Relaxed point defects in Ba2PrTaO6 (R-3)

Each is one defect in a periodic cell, named by the atoms that it adds and removes. Nearby atoms may have rearranged, and its site needn't be the most stable one. Unless it was free, the lattice is the bulk crystal's, which may come from another functional.

O in place of one Ta atom (Ba12O37Pr6Ta5, charge +2, atomic moments summing to 0.9 μB), loosely relaxed in r2SCAN:
60
Lattice="0 3.5397 9.8697 0 10.6191 0 -9.1964 5.3096 0" pbc="T T T"
Pr -3.095 5.329 0.009
Pr -0.036 10.631 0
O -1.455 4.185 1.236
Ba -6.125 7.134 1.223
Ba -0.021 7.194 1.213
O -2.783 7.331 1.209
O -4.588 9.543 1.246
Ba -3.089 12.433 1.2
O -5.894 12.653 1.225
O -8.845 7.29 1.324
O -4.756 4.627 1.436
O -7.894 9.966 1.389
O -7.591 14.886 1.363
O -1.792 10.007 1.499
Ta -3.101 8.88 2.448
Ta -9.192 8.862 2.457
Ta -6.146 14.176 2.491
O -1.334 2.468 3.505
O -4.476 7.79 3.514
O -7.44 13.116 3.546
O -1.634 8.193 3.614
Ba -0.025 10.617 3.581
O -6.439 5.09 3.737
O -0.322 5.126 3.686
Ba -3.076 5.302 3.706
O -3.427 10.373 3.726
Ba -6.163 10.587 3.713
O -4.623 13.501 3.662
O -7.78 8.216 3.75
Pr -0.033 7.046 4.883
Pr -3.065 12.375 4.903
Pr -6.126 7.039 4.97
O -4.362 5.948 6.06
Ba -3.209 8.705 6.05
O -7.559 11.308 6.142
Ba -6.027 14.072 6.098
Ba -9.194 8.978 6.175
O -1.45 11.006 6.236
O -5.937 8.988 6.293
O -0.103 9.091 6.278
O -2.726 14.254 6.288
O -1.609 6.248 6.376
O -4.746 11.604 6.363
O -7.24 16.436 6.863
O -0.594 10.169 7.105
Ta -3.063 5.304 7.399
Ta -6.141 10.659 7.406
O -7.322 15.675 8.026
O -1.435 9.556 8.134
O -7.562 9.702 8.449
O -4.391 14.882 8.426
O -3.373 6.951 8.517
O -6.477 12.299 8.513
O -1.637 4.747 8.68
Ba -0.027 6.938 8.653
O -4.758 10.011 8.679
Ba -3.034 12.404 8.651
Ba -6.107 7.311 8.786
O -0.302 12.202 8.851
Pr -6.129 14.215 9.826

O in place of one Ta atom (Ba12O37Pr6Ta5, charge -2, atomic moments summing to 0.9 μB), loosely relaxed in r2SCAN:
60
Lattice="0 3.5397 9.8697 0 10.6191 0 -9.1964 5.3096 0" pbc="T T T"
Pr -0.021 0.141 0.101
Pr -6.094 10.604 0.074
Ba -0.002 7.127 0.928
O -8.771 7.518 1.05
Ba -6.117 7.076 1.173
O -2.755 7.336 1.152
Ba -3.038 12.504 1.165
O -5.702 12.642 1.23
O -1.457 4.271 1.266
O -1.966 10.072 1.272
O -7.608 14.76 1.303
O -4.788 4.699 1.467
O -4.704 9.325 1.544
O -7.909 10.173 1.609
Ta -3 8.841 2.456
Ta -9.15 8.87 2.452
Ta -6.143 14.131 2.454
O -1.258 2.29 3.415
O -1.349 8.268 3.386
O -7.581 8.198 3.465
O -7.309 12.982 3.528
O -4.528 13.545 3.589
O -6.435 5.045 3.696
Ba -3.067 5.232 3.749
O -4.075 7.664 3.67
Ba -6.066 10.576 3.741
O -3.282 10.348 3.778
O -0.423 4.845 3.866
Ba -9.135 15.874 4.121
Pr -9.195 12.263 4.788
Pr -6.08 7.06 4.88
Pr -3.099 12.409 4.909
Ba -3.08 8.73 6.105
O -8.994 14.041 6.082
O -7.82 17.154 6.136
O -1.879 6.342 6.165
O -5.775 9.074 6.166
O -4.624 5.783 6.268
Ba -9.147 8.758 6.295
O -7.676 11.166 6.255
O -4.915 11.768 6.269
Ba -6.361 14.216 6.276
O -2.704 14.261 6.297
O -1.702 11.129 6.442
Ta -3.052 5.298 7.399
Ta -6.135 10.616 7.394
O -0.785 10.577 7.419
O -1.538 9.758 8.318
Ba -6.517 6.881 8.463
O -3.374 6.954 8.501
O -7.373 9.513 8.502
Ba -9.143 12.617 8.462
O -1.487 4.886 8.552
O -4.605 10.104 8.557
O -6.433 12.194 8.611
O -4.252 14.845 8.595
Ba -3.03 12.421 8.664
O -0.33 12.501 8.712
O -7.644 15.13 8.736
Pr -3.179 8.835 9.868

O in place of one Ta atom (Ba12O37Pr6Ta5, charge -4, atomic moments summing to 0.9 μB), loosely relaxed in r2SCAN:
60
Lattice="0 3.5397 9.8697 0 10.6191 0 -9.1964 5.3096 0" pbc="T T T"
Pr -3.178 5.288 0.083
Pr -6.151 10.606 0.089
Pr -9.154 5.419 0.175
Ba -0.067 7.113 0.467
O -8.81 7.59 1.027
O -5.141 4.721 1.215
Ba -6.123 7.164 1.177
O -2.702 7.358 1.186
Ba -3.048 12.419 1.186
O -5.703 12.557 1.343
O -4.599 9.402 1.411
O -1.845 10.053 1.413
O -7.784 14.568 1.416
O -1.664 4.18 1.534
O -8.041 10.215 1.554
Ta -6.165 14.147 2.448
Ta -0.012 3.541 2.489
Ta -2.998 8.864 2.479
O -7.53 8.238 3.407
O -4.4 13.771 3.41
O -1.177 2.167 3.453
O -4.241 7.659 3.464
O -6.442 5.086 3.666
O -1.541 8.26 3.672
O -3.414 10.395 3.735
Ba -6.094 10.536 3.738
O -7.144 12.977 3.702
Ba -3.011 5.359 3.817
O -0.415 4.759 3.974
Ba -9.113 15.833 4.232
Pr -9.11 12.235 4.742
Pr -3.17 12.495 4.825
Pr -6.058 7.107 4.886
O -8.728 13.839 6.139
O -7.781 17.172 6.093
O -5.681 9.053 6.205
O -7.681 10.988 6.242
O -4.969 11.798 6.195
O -2.797 14.337 6.249
O -4.575 5.907 6.276
O -1.814 6.361 6.278
Ba -2.931 8.82 6.272
O -1.773 11.459 6.319
Ba -6.287 14.296 6.325
Ba -0.019 3.34 6.378
O -0.912 10.453 6.814
Ta -6.112 10.62 7.376
Ta -3.05 5.318 7.453
Ba -9.164 12.498 8.398
Ba -6.287 6.995 8.5
O -4.533 10.128 8.504
O -1.525 4.869 8.62
O -3.488 6.882 8.617
O -1.504 9.254 8.568
O -7.299 9.53 8.575
O -6.411 12.21 8.577
Ba -3.01 12.422 8.637
O -4.258 14.808 8.592
O -7.393 15.328 8.615
O -0.439 12.631 8.68

Ba in place of one O atom (Ba13O35Pr6Ta6, charge +2), loosely relaxed in r2SCAN:
60
Lattice="0 3.5397 9.8697 0 10.6191 0 -9.1964 5.3096 0" pbc="T T T"
Pr -9.12 5.477 0.197
Ba -0.166 7.288 0.901
Ba -3.143 12.277 1.028
O -3.035 7.429 1.107
O -5.722 12.655 1.062
O -0.043 2.385 1.19
Ba -6.042 7.085 1.243
O -4.834 4.694 1.324
O -7.531 14.715 1.346
O -1.425 4.762 1.447
O -4.509 9.714 1.386
O -1.617 9.829 1.482
O -7.796 10.57 1.588
Ta -9.03 9.322 2.236
Ta -5.945 14.061 2.393
Ta -3.053 8.846 2.485
O -7.534 8.354 3.264
O -4.245 13.411 3.277
O -1.634 7.836 3.494
O -4.41 7.904 3.583
O -7.155 12.942 3.635
Ba -3.179 5.35 3.704
Ba -5.958 10.524 3.662
Ba -8.797 14.908 3.655
O -6.093 4.951 3.759
O -3.123 10.412 3.767
Ba -0.641 12.299 3.82
O -0.545 4.481 4
Pr -6.24 7.093 4.843
Pr -9.193 12.006 4.866
Pr -3.458 12.342 5.16
O -8.202 16.897 5.876
Ba -3.056 8.751 6.112
O -2.949 14.376 6.144
O -6.046 9.049 6.206
O -5.286 11.846 6.24
O -9.159 14.21 6.23
Ba -6.25 14.294 6.198
O -4.646 6.065 6.341
O -1.802 6.322 6.281
O -1.705 11.373 6.373
O -7.919 11.152 6.538
Ba -0.106 3.568 6.595
Ta -0.092 10.62 7.28
Ta -3.129 5.315 7.368
Ta -6.223 10.584 7.472
O -4.508 10.088 8.314
O -7.651 15.352 8.314
Ba -0.152 7.132 8.452
O -1.288 9.675 8.526
O -0.113 12.261 8.52
O -4.379 14.86 8.479
O -1.602 4.594 8.556
O -3.229 6.866 8.639
Ba -6.155 7.07 8.653
O -7.296 9.485 8.71
Ba -3.01 12.447 8.706
O -6.492 12.108 8.781
Pr -3.125 8.904 9.799
Pr -6.151 14.175 9.784

Ba in place of one O atom (Ba13O35Pr6Ta6, charge -2), loosely relaxed in r2SCAN:
60
Lattice="0 3.5397 9.8697 0 10.6191 0 -9.1964 5.3096 0" pbc="T T T"
Pr -2.988 5.273 0.036
Pr -0.013 0.087 0.083
Pr -6.269 10.554 0.055
Ba -3.499 12.475 0.748
O -8.586 7.524 0.965
Ba -6.03 6.997 1.184
O -8.159 10.272 1.236
O -7.527 14.767 1.172
O -4.739 4.385 1.34
O -2.852 7.172 1.332
Ba -0.036 7.286 1.299
O -4.567 9.437 1.26
O -1.866 9.788 1.299
O -1.577 3.939 1.361
O -5.967 12.45 1.486
Ta -8.951 8.964 2.439
Ta -3.124 8.808 2.499
Ta -6.144 14.178 2.485
Ba -1.216 12.114 2.67
O -7.041 8.713 3.081
O -6.363 5.227 3.529
O -4.314 7.648 3.571
O -1.569 8.224 3.646
O -7.544 13.296 3.633
Ba -3.057 5.212 3.67
O -0.168 5.221 3.656
O -3.456 10.279 3.77
Ba -6.083 10.898 3.78
O -4.775 13.576 3.799
Ba -8.953 15.542 4.338
Pr -6.344 7.234 4.729
Pr -3.019 12.311 4.931
Pr -0.019 7.022 4.992
O -4.629 5.922 6.13
Ba -3.177 8.761 6.117
O -5.839 9.022 6.208
O -7.637 11.161 6.237
Ba -6.039 14.182 6.192
O -2.834 14.301 6.232
Ba -0.074 3.553 6.295
O -1.837 6.343 6.256
O -1.53 11.027 6.359
O -4.835 11.721 6.351
O -7.896 16.99 6.385
O -8.767 14.2 6.561
Ta -3.16 5.311 7.291
Ta -6.127 10.611 7.411
Ta -9.18 15.944 7.565
O -3.42 6.962 8.445
O -4.498 14.901 8.426
O -1.669 4.715 8.541
Ba -6.186 7.139 8.541
O -7.414 9.534 8.476
O -4.603 10.002 8.566
O -6.452 12.194 8.58
O -0.363 12.305 8.573
Ba -0.065 7.067 8.67
O -1.165 9.578 8.737
Ba -3.098 12.396 8.702
O -7.628 15.563 8.73

Ba in place of one O atom (Ba13O35Pr6Ta6, charge -4), loosely relaxed in r2SCAN:
60
Lattice="0 3.5397 9.8697 0 10.6191 0 -9.1964 5.3096 0" pbc="T T T"
Pr -2.955 5.294 0.037
Pr -6.166 10.566 0.041
Pr -0.037 0.08 0.057
Ba -3.539 12.69 0.408
O -8.197 10.142 0.996
Ba -6.063 6.945 1.229
O -8.644 7.431 1.182
O -1.87 9.533 1.162
O -7.555 14.751 1.199
O -4.807 4.421 1.256
O -4.66 9.258 1.338
Ba -9.195 12.582 1.302
O -1.62 3.856 1.508
O -5.988 12.432 1.517
O -2.848 7.021 1.554
Ta -8.976 9.037 2.434
Ta -3.115 8.764 2.51
Ba -1.615 11.896 2.463
Ta -6.117 14.173 2.492
O -0.176 5.42 3.431
O -7.322 8.638 3.381
O -6.385 5.294 3.484
Ba -3.002 5.193 3.715
O -4.271 7.702 3.738
O -1.521 8.373 3.699
O -3.462 10.336 3.71
O -7.496 13.323 3.679
Ba -6.042 10.866 3.789
O -4.752 13.633 3.812
Ba -8.975 15.679 4.295
Pr -6.2 7.17 4.878
Pr -2.994 12.347 5.047
Pr -9.191 12.37 4.996
O -1.833 6.302 6.111
Ba -3.079 8.774 6.105
O -4.706 5.851 6.168
O -7.643 11.102 6.221
Ba -6.062 14.149 6.232
Ba -0.066 3.576 6.309
O -5.789 8.976 6.335
O -4.91 11.697 6.279
O -2.786 14.249 6.286
O -7.891 17.04 6.346
O -1.535 11.054 6.393
O -8.844 14.205 6.512
Ta -3.144 5.323 7.285
Ta -6.105 10.621 7.444
Ta -9.152 15.945 7.558
O -3.352 7.169 8.251
O -4.487 14.762 8.374
O -1.577 4.769 8.466
O -6.46 12.252 8.521
O -0.297 12.316 8.546
Ba -6.223 7.199 8.569
O -7.393 9.62 8.566
O -4.571 10.115 8.638
O -7.52 15.542 8.607
Ba -9.184 12.359 8.692
Ba -3.068 12.416 8.686
O -1.092 9.611 8.811

Ba in place of one O atom (Ba13O35Pr6Ta6, charge +3, atomic moments summing to 0.6 μB), loosely relaxed in r2SCAN:
60
Lattice="0 3.5397 9.8697 0 10.6191 0 -9.1964 5.3096 0" pbc="T T T"
Pr -9.131 5.466 0.185
Ba -0.152 7.284 0.908
Ba -3.145 12.282 1.033
O -3.03 7.42 1.127
O -5.752 12.651 1.079
O -0.065 2.347 1.213
Ba -6.007 7.081 1.236
O -4.825 4.674 1.314
O -1.396 4.728 1.428
O -4.499 9.722 1.387
O -7.546 14.746 1.375
O -1.6 9.823 1.495
O -7.796 10.543 1.566
Ta -9.004 9.3 2.217
Ta -5.946 14.071 2.398
Ta -3.054 8.854 2.488
O -7.566 8.297 3.261
O -4.258 13.42 3.298
O -1.633 7.842 3.51
O -4.418 7.935 3.594
O -7.184 12.967 3.633
O -6.119 4.971 3.743
Ba -3.174 5.363 3.697
Ba -5.962 10.525 3.662
Ba -8.848 14.919 3.661
O -3.087 10.442 3.766
Ba -0.71 12.342 3.904
O -0.502 4.496 3.972
Pr -6.223 7.097 4.869
Pr -9.192 12.001 4.874
Pr -3.508 12.342 5.194
O -8.229 16.891 5.827
Ba -3.047 8.745 6.111
O -2.89 14.372 6.114
O -6.06 9.049 6.215
O -5.329 11.846 6.233
O -9.152 14.216 6.215
Ba -6.278 14.303 6.179
O -4.627 6.05 6.324
O -1.783 6.315 6.28
O -1.7 11.379 6.346
O -7.923 11.16 6.546
Ba -0.067 3.589 6.614
Ta -0.088 10.627 7.282
Ta -3.116 5.303 7.357
Ta -6.23 10.586 7.488
O -4.516 10.087 8.324
O -7.646 15.369 8.301
Ba -0.155 7.13 8.449
O -1.288 9.682 8.507
O -0.111 12.264 8.511
O -4.364 14.842 8.456
O -1.593 4.578 8.554
O -3.217 6.856 8.626
Ba -6.138 7.08 8.665
O -7.317 9.476 8.701
Ba -2.993 12.44 8.72
O -6.497 12.096 8.8
Pr -3.114 8.898 9.794
Pr -6.135 14.178 9.76

Ba in place of one O atom (Ba13O35Pr6Ta6, charge +1, atomic moments summing to 0.5 μB), loosely relaxed in r2SCAN:
60
Lattice="0 3.5397 9.8697 0 10.6191 0 -9.1964 5.3096 0" pbc="T T T"
Pr -9.148 5.494 0.195
Ba -0.136 7.258 0.915
O -5.742 12.683 1.021
O -3.183 7.399 1.096
Ba -3.133 12.305 1.146
O -0.073 2.409 1.154
Ba -6.051 7.085 1.236
O -7.57 14.735 1.294
O -4.808 4.666 1.389
O -4.548 9.735 1.438
O -1.676 9.713 1.352
O -1.412 4.881 1.458
O -7.809 10.487 1.528
Ta -9.086 9.31 2.257
Ta -6.023 14.067 2.375
Ta -3.085 8.817 2.458
O -7.485 8.339 3.231
O -1.663 7.784 3.447
O -4.524 13.33 3.403
O -7.315 12.917 3.533
O -4.399 7.912 3.618
Ba -8.94 14.878 3.565
O -6.232 4.957 3.74
Ba -3.149 5.286 3.701
O -3.033 10.408 3.722
Ba -5.988 10.556 3.669
Ba -0.47 1.695 3.87
O -0.425 4.561 4.054
Pr -6.218 7.093 4.837
Pr -0.012 6.739 4.891
Pr -3.341 12.351 5.113
Ba -3.076 8.774 6.102
O -2.871 14.399 6.119
O -8.066 17.012 6.116
O -6.04 9.072 6.179
O -5.195 11.826 6.213
O -9.114 14.261 6.202
Ba -6.242 14.258 6.155
O -4.632 6.042 6.32
O -1.802 6.388 6.334
O -1.659 11.353 6.393
O -7.866 11.218 6.531
Ba -0.047 3.596 6.629
Ta -0.062 10.63 7.306
Ta -3.12 5.311 7.387
Ta -6.183 10.601 7.453
O -4.488 10.045 8.29
O -4.372 14.806 8.42
O -7.659 15.3 8.362
Ba -0.098 7.157 8.478
O -1.28 9.645 8.533
O -1.604 4.618 8.562
Ba -6.195 7.059 8.607
O -0.147 12.251 8.568
O -3.286 6.842 8.67
O -7.296 9.508 8.686
Ba -2.993 12.436 8.706
O -6.419 12.105 8.771
Pr -3.127 8.886 9.802
Pr -6.122 14.178 9.79

Ba in place of one O atom (Ba13O35Pr6Ta6, charge -1, atomic moments summing to 0.7 μB), loosely relaxed in r2SCAN:
60
Lattice="0 3.5397 9.8697 0 10.6191 0 -9.1964 5.3096 0" pbc="T T T"
Pr -0.019 0.078 0.037
Pr -2.977 5.303 0.028
Pr -6.206 10.575 0.031
Ba -3.571 12.65 0.642
O -8.216 10.177 1.034
O -1.863 9.5 1.102
Ba -6.05 6.957 1.218
O -8.649 7.442 1.223
O -7.537 14.775 1.19
O -4.767 4.377 1.297
Ba -0.019 7.31 1.301
O -4.649 9.342 1.333
O -1.634 3.813 1.44
O -2.872 7.018 1.522
O -6.01 12.442 1.506
Ta -9.001 9.047 2.408
Ta -3.114 8.768 2.486
Ba -1.534 11.743 2.501
Ta -6.15 14.184 2.5
O -6.357 5.287 3.486
O -0.266 5.325 3.493
O -7.429 8.606 3.46
Ba -3.077 5.201 3.672
O -4.266 7.694 3.683
O -1.506 8.404 3.663
O -3.453 10.341 3.697
O -7.53 13.329 3.664
Ba -6.041 10.84 3.798
O -4.772 13.595 3.803
Ba -8.88 15.653 4.308
Pr -6.142 7.171 4.889
Pr -0.015 7.048 4.977
Pr -3.002 12.363 4.981
O -4.625 5.821 6.12
Ba -3.07 8.838 6.116
Ba -0.013 3.559 6.232
O -1.854 6.346 6.174
O -7.607 11.151 6.205
Ba -6.056 14.138 6.239
O -5.786 8.999 6.318
O -4.826 11.696 6.331
O -2.767 14.291 6.273
O -7.861 17.006 6.326
O -1.503 11.107 6.356
O -8.868 14.215 6.492
Ta -3.108 5.318 7.279
Ta -6.095 10.63 7.433
Ta -9.159 15.958 7.549
O -3.424 7.029 8.367
O -4.456 14.903 8.437
O -1.628 4.792 8.529
O -7.397 9.633 8.546
O -6.451 12.266 8.527
O -0.24 12.328 8.528
Ba -6.216 7.179 8.576
O -4.585 10.084 8.642
Ba -3.057 12.413 8.65
O -7.563 15.514 8.605
Ba -9.19 12.37 8.673
O -1.155 9.643 8.757

Ba in place of one O atom (Ba13O35Pr6Ta6, charge -3, atomic moments summing to 0.7 μB), relaxed in r2SCAN:
60
Lattice="0 3.5397 9.8697 0 10.6191 0 -9.1964 5.3096 0" pbc="T T T"
Pr -0.026 0.08 0.041
Pr -2.967 5.306 0.036
Pr -6.179 10.562 0.046
Ba -3.558 12.697 0.486
O -8.22 10.15 0.991
O -1.868 9.534 1.138
Ba -6.062 6.943 1.221
O -8.641 7.433 1.187
O -7.552 14.758 1.202
O -4.796 4.409 1.273
Ba -0.01 7.29 1.299
O -4.663 9.271 1.341
O -1.632 3.839 1.478
O -2.849 7.023 1.549
O -5.995 12.432 1.512
Ta -8.988 9.042 2.424
Ta -3.111 8.765 2.503
Ba -1.588 11.841 2.476
Ta -6.133 14.177 2.497
O -0.205 5.388 3.443
O -7.372 8.62 3.418
O -6.369 5.294 3.483
Ba -3.026 5.198 3.707
O -4.255 7.703 3.739
O -1.509 8.392 3.685
O -3.46 10.348 3.695
O -7.503 13.319 3.678
Ba -6.039 10.851 3.797
O -4.758 13.621 3.807
Ba -8.928 15.667 4.307
Pr -6.172 7.169 4.885
Pr -0.003 7.055 4.992
Pr -2.997 12.36 5.011
O -1.851 6.3 6.108
Ba -3.066 8.797 6.113
O -4.697 5.84 6.175
O -7.631 11.111 6.218
Ba -6.065 14.142 6.241
Ba -0.054 3.571 6.288
O -5.779 8.981 6.337
O -4.877 11.687 6.287
O -2.795 14.251 6.29
O -7.884 17.04 6.33
O -1.528 11.087 6.387
O -8.876 14.199 6.504
Ta -3.134 5.319 7.288
Ta -6.098 10.624 7.441
Ta -9.153 15.95 7.552
O -3.361 7.136 8.284
O -4.48 14.801 8.411
O -1.585 4.777 8.481
O -6.462 12.261 8.512
O -0.254 12.323 8.546
Ba -6.225 7.186 8.562
O -7.375 9.614 8.565
O -4.572 10.118 8.642
O -7.528 15.513 8.583
Ba 0.001 7.061 8.687
Ba -3.051 12.416 8.671
O -1.12 9.638 8.799

Pr in place of one O atom (Ba12O35Pr7Ta6, charge +1), loosely relaxed in r2SCAN:
60
Lattice="0 3.5397 9.8697 0 10.6191 0 -9.1964 5.3096 0" pbc="T T T"
Pr -2.984 5.266 0.056
Pr -9.178 5.397 0.055
Ba -3.852 12.476 0.613
O -8.304 9.958 0.905
O -4.948 4.363 1.102
Ba -6.006 6.983 1.189
O -1.743 9.835 1.334
Ba -9.191 12.542 1.266
O -2.92 7.241 1.354
O -8.689 7.292 1.363
O -4.571 9.607 1.404
O -6.313 12.452 1.421
O -7.73 14.837 1.537
O -1.766 3.815 1.635
Pr -1.67 12.224 2.391
Ta -3.023 8.898 2.542
Ta -8.94 9.04 2.496
Ta -6.129 14.155 2.498
O -4.477 13.392 3.384
O -0.253 5.321 3.481
O -7.412 8.622 3.542
O -6.123 5.204 3.575
O -1.472 8.232 3.594
Ba -3.062 5.323 3.692
O -4.283 7.917 3.701
O -3.097 10.502 3.757
Ba -5.913 10.798 3.773
O -7.302 13.313 3.88
Ba -8.938 15.665 3.965
Pr -6.127 7.16 4.901
Pr -9.144 12.325 5.002
Pr -3.108 12.396 5.218
O -2.742 3.87 5.976
O -4.631 5.932 6.214
O -1.82 6.426 6.236
Ba -3.021 8.831 6.19
O -5.056 11.716 6.207
Ba -6.153 14.256 6.239
O -7.968 16.934 6.185
Ba -0.008 3.469 6.261
O -5.788 8.957 6.347
O -9.022 14.321 6.293
O -7.746 11.056 6.367
O -1.607 11.255 6.521
Ta -3.072 5.314 7.268
Ta -6.112 10.576 7.446
Ta -9.182 15.921 7.499
O -4.415 14.793 8.338
O -1.602 4.596 8.411
O -7.524 15.377 8.419
O -3.306 6.929 8.471
Ba -6.216 7.135 8.524
Ba -0.066 6.961 8.621
O -7.321 9.517 8.606
O -4.502 10.08 8.562
O -6.438 12.138 8.636
O -0.107 12.232 8.633
O -1.139 9.553 8.716
Ba -3.001 12.394 8.85
Pr -6.294 14.039 9.856

Pr in place of one O atom (Ba12O35Pr7Ta6, charge +3), loosely relaxed in r2SCAN:
60
Lattice="0 3.5397 9.8697 0 10.6191 0 -9.1964 5.3096 0" pbc="T T T"
Pr -9.17 5.343 0.012
Pr -2.991 5.284 0.043
Ba -3.905 12.544 0.5
O -8.336 9.977 0.926
O -4.924 4.369 1.107
Ba -6.019 6.942 1.188
Ba -9.142 12.539 1.193
O -2.895 7.307 1.304
O -4.536 9.638 1.427
O -1.775 10.039 1.407
O -6.296 12.437 1.418
O -8.973 7.16 1.558
O -7.675 14.849 1.551
O -1.734 3.772 1.655
Ta -8.938 9.02 2.448
Ta -3.016 8.866 2.534
Pr -1.88 12.202 2.527
Ta -6.091 14.132 2.484
O -7.285 8.526 3.259
O -4.332 13.303 3.302
O -1.393 8.195 3.469
O -6.035 5.143 3.623
O -0.176 5.1 3.668
Ba -3.069 5.322 3.696
O -4.221 7.943 3.734
O -3.032 10.498 3.816
Ba -5.898 10.768 3.766
O -7.213 13.269 3.886
Ba -8.906 15.656 3.911
Pr -6.132 7.172 4.876
Pr -9.12 12.353 4.954
Pr -3.21 12.401 5.298
O -2.737 3.876 5.961
Ba -0.024 3.519 6.241
O -4.604 6.007 6.212
O -1.788 6.401 6.199
Ba -3.024 8.825 6.216
Ba -6.194 14.338 6.224
O -7.958 16.943 6.19
O -5.87 9.038 6.265
O -9.08 14.33 6.274
O -7.741 11.158 6.426
O -5.036 11.824 6.379
O -1.611 11.327 6.533
Ta -3.059 5.331 7.236
Ta -6.154 10.588 7.48
Ta -0.004 10.619 7.468
O -4.433 14.801 8.289
O -3.267 6.959 8.439
O -7.562 15.348 8.427
O -1.629 4.644 8.483
Ba -0.086 7.019 8.54
Ba -6.215 7.131 8.471
O -4.519 10.024 8.544
O -7.339 9.475 8.62
O -1.166 9.563 8.688
O -0.123 12.203 8.693
O -6.48 12.04 8.801
Ba -3.033 12.392 8.839
Pr -6.276 14.024 9.84

Pr in place of one O atom (Ba12O35Pr7Ta6, charge -1), loosely relaxed in r2SCAN:
60
Lattice="0 3.5397 9.8697 0 10.6191 0 -9.1964 5.3096 0" pbc="T T T"
Pr -6.242 10.572 0.024
Pr -0.013 0.087 0.054
Pr -2.951 5.258 0.063
Ba -3.579 12.541 0.663
O -8.25 10.113 0.998
Ba -6.011 6.976 1.211
O -1.832 9.633 1.183
O -7.556 14.752 1.201
O -4.776 4.359 1.294
Ba -0.007 7.284 1.296
O -8.625 7.405 1.274
O -4.629 9.411 1.317
O -2.876 7.093 1.449
O -1.66 3.713 1.455
O -6.038 12.427 1.52
Pr -1.484 11.879 2.432
Ta -3.084 8.835 2.492
Ta -8.991 9.016 2.475
Ta -6.157 14.179 2.507
O -6.377 5.296 3.466
O -0.318 5.344 3.461
O -7.457 8.635 3.562
O -3.335 10.467 3.616
Ba -3.074 5.22 3.676
O -4.314 7.81 3.668
O -1.536 8.352 3.679
O -7.538 13.327 3.67
Ba -5.98 10.828 3.801
O -4.786 13.612 3.817
Ba -8.966 15.691 4.223
Pr -6.142 7.146 4.902
Pr -0.003 7.034 4.984
Pr -2.968 12.408 5.002
O -4.608 5.818 6.096
Ba -3.072 8.848 6.15
O -1.852 6.403 6.218
O -7.625 11.12 6.224
O -4.862 11.63 6.25
Ba -6.073 14.134 6.224
O -2.722 14.348 6.22
Ba -9.18 8.842 6.256
O -1.52 11.099 6.349
O -7.901 16.996 6.303
O -5.79 8.949 6.358
O -8.852 14.243 6.434
Ta -3.099 5.328 7.286
Ta -6.079 10.606 7.432
Ta -9.175 15.942 7.539
O -3.45 7.003 8.401
O -4.455 14.885 8.409
O -1.624 4.765 8.505
O -6.4 12.257 8.517
Ba -6.214 7.182 8.605
O -7.387 9.641 8.553
O -4.557 10.064 8.633
O -0.293 12.283 8.55
O -7.576 15.521 8.598
O -1.161 9.567 8.708
Ba -9.181 12.32 8.679
Ba -3.065 12.399 8.715

Pr in place of one O atom (Ba12O35Pr7Ta6, charge -3), loosely relaxed in r2SCAN:
60
Lattice="0 3.5397 9.8697 0 10.6191 0 -9.1964 5.3096 0" pbc="T T T"
Pr -9.18 5.398 0.037
Pr -6.233 10.59 0.018
Pr -2.997 5.286 0.053
Ba -3.654 12.601 0.87
O -8.237 10.113 0.974
O -1.815 9.601 1.116
O -4.889 4.394 1.189
Ba -6.021 7.007 1.224
O -8.621 7.448 1.237
Ba -0.03 7.236 1.251
O -4.627 9.423 1.314
O -7.67 14.729 1.336
O -1.672 3.79 1.365
O -2.937 7.089 1.477
O -6.147 12.417 1.511
Ta -3.061 8.869 2.48
Ta -9.026 9.03 2.467
Pr -1.343 11.867 2.49
Ta -6.176 14.166 2.522
O -0.34 5.358 3.443
O -6.268 5.293 3.498
O -7.419 8.701 3.519
O -3.32 10.509 3.59
Ba -3.095 5.301 3.704
O -4.333 7.907 3.713
O -1.572 8.246 3.663
O -4.67 13.598 3.696
Ba -5.97 10.824 3.788
O -7.409 13.244 3.817
Ba -8.937 15.452 4.17
Pr -6.215 7.163 4.863
Pr -2.915 12.42 4.945
Pr -0.002 7.001 5.018
Ba -3.125 8.833 6.123
Ba -0.006 3.484 6.234
O -4.654 5.848 6.162
O -1.933 6.409 6.158
O -4.886 11.634 6.185
Ba -6.029 14.142 6.215
O -7.678 11.041 6.282
O -2.796 14.322 6.253
O -7.915 16.929 6.261
O -5.827 8.932 6.388
O -1.555 11.051 6.364
O -8.861 14.171 6.54
Ta -3.103 5.328 7.33
Ta -6.081 10.621 7.428
Ta -9.169 15.923 7.499
O -1.54 4.771 8.426
O -3.4 6.988 8.439
O -6.399 12.306 8.45
O -0.26 12.323 8.484
O -4.397 14.894 8.468
Ba -6.191 7.155 8.586
O -4.491 10.135 8.557
O -7.572 15.545 8.609
Ba -0.022 7.049 8.72
O -7.248 9.639 8.689
Ba -3.028 12.427 8.672
O -1.166 9.619 8.765
